Relaxed structures: Pm-3m TiTc(100) on Pnma TiSi(001)

12 cells of TiTc(100) on 5 of TiSi(001), with [013] along [120]; the film is strained by +3.4% and −0.3% in the plane and −0.9% along its normal. The learned potential PET-MAD placed the film on the substrate, for up to three pairs of terminations. DFT then relaxed up to 6 Å on each side of the interface, with the rest of the substrate held and the rest of the film rigid, and the same atoms of each slab alone.

The interface (50 Si, 48 Tc and 98 Ti atoms), relaxed in r2SCAN+rVV10:
196
Lattice="-7.2539 6.4998 0 -10.8808 -6.4998 0 0 0 38.4" pbc="T T F"
Si -15.416 0.216 7.697
Si -11.789 0.216 7.697
Si -8.162 0.216 7.697
Si -4.535 0.216 7.697
Si -0.908 0.216 7.697
Ti -9.977 -4.592 7.795
Ti -13.604 1.908 7.795
Ti -9.977 1.908 7.795
Ti -6.35 1.908 7.795
Ti -2.723 1.908 7.795
Si -11.79 -2.946 8.621
Si -8.163 -2.946 8.621
Si -11.79 3.554 8.621
Si -8.163 3.554 8.621
Si -4.536 3.554 8.621
Ti -13.603 -1.117 8.857
Ti -9.976 -1.117 8.857
Ti -6.349 -1.117 8.857
Ti -2.722 -1.117 8.857
Ti -6.349 5.382 8.857
Ti -11.789 -5.337 10.144
Ti -15.416 1.163 10.144
Ti -11.789 1.163 10.144
Ti -8.162 1.163 10.144
Ti -4.535 1.163 10.144
Si -13.602 -3.519 10.179
Si -9.975 -3.519 10.179
Si -6.348 -3.519 10.179
Si -9.975 2.981 10.179
Si -6.348 2.981 10.179
Ti -15.415 -2.097 11.304
Ti -11.788 -2.097 11.304
Ti -8.161 -2.097 11.304
Ti -4.534 -2.097 11.304
Si -17.229 -0.286 11.255
Si -13.602 -0.286 11.255
Si -9.975 -0.286 11.255
Si -6.348 -0.286 11.255
Si -2.721 -0.286 11.255
Ti -8.161 4.403 11.304
Ti -9.974 -4.393 12.592
Ti -13.601 2.107 12.592
Ti -9.974 2.107 12.592
Ti -6.347 2.107 12.592
Ti -2.72 2.107 12.592
Si -15.415 0.286 12.675
Si -11.787 0.286 12.675
Si -8.161 0.286 12.675
Si -4.534 0.286 12.675
Si -0.907 0.286 12.675
Si -11.787 -2.964 13.725
Si -8.161 -2.964 13.725
Si -11.787 3.536 13.725
Si -8.161 3.536 13.725
Si -4.534 3.536 13.725
Ti -6.347 -1.153 13.8
Ti -13.606 -1.137 13.809
Ti -9.967 -1.14 13.833
Ti -2.709 -1.137 13.819
Ti -6.352 5.351 13.82
Ti -11.808 -5.354 15.107
Si -13.6 -3.511 15.13
Si -6.364 -3.548 15.124
Ti -15.505 1.141 15.075
Ti -11.769 1.147 15.087
Ti -8.144 1.12 15.107
Ti -4.534 1.132 15.082
Si -9.952 2.974 15.123
Si -10.01 -3.516 15.201
Si -6.339 2.959 15.202
Ti -4.511 -2.098 16.182
Si -17.309 -0.33 16.25
Si -6.36 -0.336 16.22
Si -13.601 -0.214 16.21
Ti -15.388 -2.088 16.3
Ti -11.825 -2.073 16.335
Si -9.974 -0.291 16.286
Si -2.668 -0.297 16.254
Ti -8.181 -2.186 16.382
Ti -8.145 4.322 16.439
Ti -2.626 2.088 17.44
Ti -13.804 2.075 17.453
Ti -9.699 2.108 17.453
Si -15.557 0.293 17.602
Si -4.562 0.29 17.631
Ti -6.415 2.033 17.636
Ti -10.152 -4.297 17.695
Si -8.083 0.121 17.859
Si -0.841 0.219 18.015
Si -11.733 3.182 18.324
Ti -6.127 -1.562 18.645
Ti -10.011 -1.324 18.718
Ti -2.869 -1.199 18.712
Ti -13.473 -0.453 18.773
Ti -5.785 4.801 18.836
Si -12.155 -2.769 18.958
Si -8.151 -3.426 19.104
Si -8.225 3.378 19.065
Si -4.332 2.308 19.217
Si -11.131 1.216 19.315
Tc -1.973 1.576 19.936
Tc -15.818 0.673 20.009
Tc -8.791 1.133 20.069
Tc -13.211 2.29 20.146
Tc -4.799 0.069 20.173
Tc -7.838 5.483 20.198
Tc -10.207 -3.25 20.344
Tc -14.369 -2.199 20.253
Tc -10.488 3.598 20.328
Tc -7.731 -1.368 20.365
Tc -6.284 2.815 20.392
Tc -11.72 -0.69 20.468
Ti -10.758 -5.396 21.726
Ti -8.052 -3.755 21.821
Ti -5.389 -2.085 21.773
Ti -2.659 -0.512 21.751
Ti -13.855 0.045 21.811
Ti -5.636 4.969 21.832
Ti -12.34 -2.783 21.866
Ti -9.607 -1.072 21.944
Ti -6.825 0.668 21.879
Ti -11.077 1.644 21.921
Ti -4.107 2.196 21.86
Ti -8.351 3.318 21.872
Tc -14.423 -2.126 23.331
Tc -7.462 -1.585 23.34
Tc -4.744 0.038 23.307
Tc -15.928 0.59 23.284
Tc -2.02 1.639 23.297
Tc -13.218 2.21 23.315
Tc -10.503 3.854 23.329
Tc -7.772 5.475 23.299
Tc -10.194 -3.244 23.358
Tc -11.711 -0.503 23.399
Tc -8.963 1.135 23.352
Tc -6.245 2.775 23.383
Ti -10.789 -5.386 24.832
Ti -5.352 -2.122 24.845
Ti -2.629 -0.494 24.838
Ti -8.067 -3.757 24.854
Ti -12.307 -2.675 24.867
Ti -9.573 -1.04 24.897
Ti -13.817 0.046 24.852
Ti -6.857 0.584 24.877
Ti -11.091 1.686 24.881
Ti -4.134 2.209 24.868
Ti -8.373 3.306 24.871
Ti -5.647 4.927 24.862
Tc -10.186 -3.207 26.409
Tc -14.417 -2.124 26.409
Tc -7.466 -1.582 26.409
Tc -11.697 -0.499 26.409
Tc -4.746 0.043 26.409
Tc -15.929 0.584 26.409
Tc -8.977 1.126 26.409
Tc -2.025 1.668 26.409
Tc -13.208 2.209 26.409
Tc -6.257 2.751 26.409
Tc -10.488 3.834 26.409
Tc -7.768 5.459 26.409
Ti -10.789 -5.372 27.882
Ti -8.069 -3.747 27.882
Ti -12.3 -2.664 27.882
Ti -5.349 -2.122 27.882
Ti -9.58 -1.039 27.882
Ti -2.628 -0.497 27.882
Ti -13.812 0.044 27.882
Ti -6.86 0.586 27.882
Ti -11.091 1.669 27.882
Ti -4.14 2.211 27.882
Ti -8.371 3.294 27.882
Ti -5.651 4.919 27.882
Tc -10.184 -3.207 29.524
Tc -14.416 -2.123 29.524
Tc -7.464 -1.582 29.524
Tc -11.695 -0.498 29.524
Tc -4.744 0.043 29.524
Tc -15.927 0.585 29.524
Tc -8.975 1.127 29.524
Tc -2.024 1.668 29.524
Tc -13.207 2.21 29.524
Tc -6.255 2.751 29.524
Tc -10.486 3.835 29.524
Tc -7.766 5.46 29.524
Ti -10.788 -5.377 30.787
Ti -8.068 -3.752 30.787
Ti -12.299 -2.669 30.787
Ti -5.347 -2.127 30.787
Ti -9.579 -1.044 30.787
Ti -2.627 -0.502 30.787
Ti -13.81 0.039 30.787
Ti -6.859 0.581 30.787
Ti -11.09 1.664 30.787
Ti -4.138 2.206 30.787
Ti -8.37 3.289 30.787
Ti -5.65 4.914 30.787

The strained slab of Pm-3m TiTc(100) alone (48 Tc and 48 Ti atoms), relaxed in r2SCAN+rVV10:
96
Lattice="-7.2539 6.4998 0 -10.8808 -6.4998 0 0 0 24" pbc="T T F"
Tc -9.822 -3.292 6.847
Tc -14.054 -2.242 6.849
Tc -12.086 -0.387 6.847
Tc -6.659 2.842 6.847
Tc -7.867 -1.494 6.85
Tc -4.386 -0.058 6.851
Tc -16.337 0.674 6.853
Tc -8.614 1.024 6.851
Tc -2.421 1.762 6.853
Tc -12.85 2.105 6.853
Tc -10.89 3.943 6.85
Tc -7.4 5.385 6.852
Ti -8.042 -3.761 8.348
Ti -12.271 -2.674 8.347
Ti -5.419 -2.114 8.35
Ti -9.65 -1.029 8.35
Ti -2.597 -0.508 8.35
Ti -13.878 0.047 8.344
Ti -6.83 0.577 8.348
Ti -11.061 1.659 8.348
Ti -4.212 2.22 8.347
Ti -8.435 3.305 8.343
Ti -5.623 4.903 8.346
Ti -10.86 -5.361 8.352
Tc -10.174 -3.212 9.824
Tc -14.406 -2.132 9.823
Tc -7.514 -1.577 9.823
Tc -11.745 -0.491 9.823
Tc -4.734 0.036 9.824
Tc -15.976 0.588 9.822
Tc -8.964 1.121 9.823
Tc -2.075 1.675 9.824
Tc -13.198 2.201 9.822
Tc -6.306 2.757 9.825
Tc -10.537 3.842 9.822
Tc -7.755 5.454 9.825
Ti -10.817 -5.373 11.366
Ti -8.08 -3.75 11.365
Ti -12.312 -2.666 11.365
Ti -5.377 -2.124 11.365
Ti -9.608 -1.041 11.366
Ti -2.64 -0.499 11.365
Ti -13.84 0.043 11.364
Ti -6.872 0.584 11.365
Ti -11.103 1.668 11.364
Ti -4.168 2.208 11.365
Ti -8.4 3.294 11.364
Ti -5.663 4.918 11.364
Tc -10.204 -3.206 12.898
Tc -14.435 -2.123 12.898
Tc -7.484 -1.581 12.898
Tc -11.715 -0.498 12.898
Tc -4.764 0.043 12.898
Tc -15.947 0.585 12.898
Tc -8.995 1.127 12.898
Tc -2.043 1.669 12.898
Tc -13.226 2.21 12.898
Tc -6.275 2.752 12.898
Tc -10.506 3.835 12.898
Tc -7.786 5.46 12.898
Ti -10.807 -5.371 14.371
Ti -8.087 -3.746 14.371
Ti -12.318 -2.663 14.371
Ti -5.367 -2.121 14.371
Ti -9.598 -1.038 14.371
Ti -2.647 -0.496 14.371
Ti -13.83 0.045 14.371
Ti -6.878 0.587 14.371
Ti -11.109 1.67 14.371
Ti -4.158 2.212 14.371
Ti -8.389 3.295 14.371
Ti -5.669 4.92 14.371
Tc -10.202 -3.206 16.013
Tc -14.434 -2.123 16.013
Tc -7.482 -1.581 16.013
Tc -11.714 -0.498 16.013
Tc -4.762 0.044 16.013
Tc -15.945 0.586 16.013
Tc -8.993 1.127 16.013
Tc -2.042 1.669 16.013
Tc -13.225 2.211 16.013
Tc -6.273 2.752 16.013
Tc -10.505 3.836 16.013
Tc -7.784 5.461 16.013
Ti -10.806 -5.376 17.276
Ti -8.086 -3.751 17.276
Ti -12.317 -2.668 17.276
Ti -5.365 -2.126 17.276
Ti -9.597 -1.043 17.276
Ti -2.645 -0.501 17.276
Ti -13.828 0.04 17.276
Ti -6.877 0.582 17.276
Ti -11.108 1.665 17.276
Ti -4.156 2.207 17.276
Ti -8.388 3.29 17.276
Ti -5.668 4.915 17.276
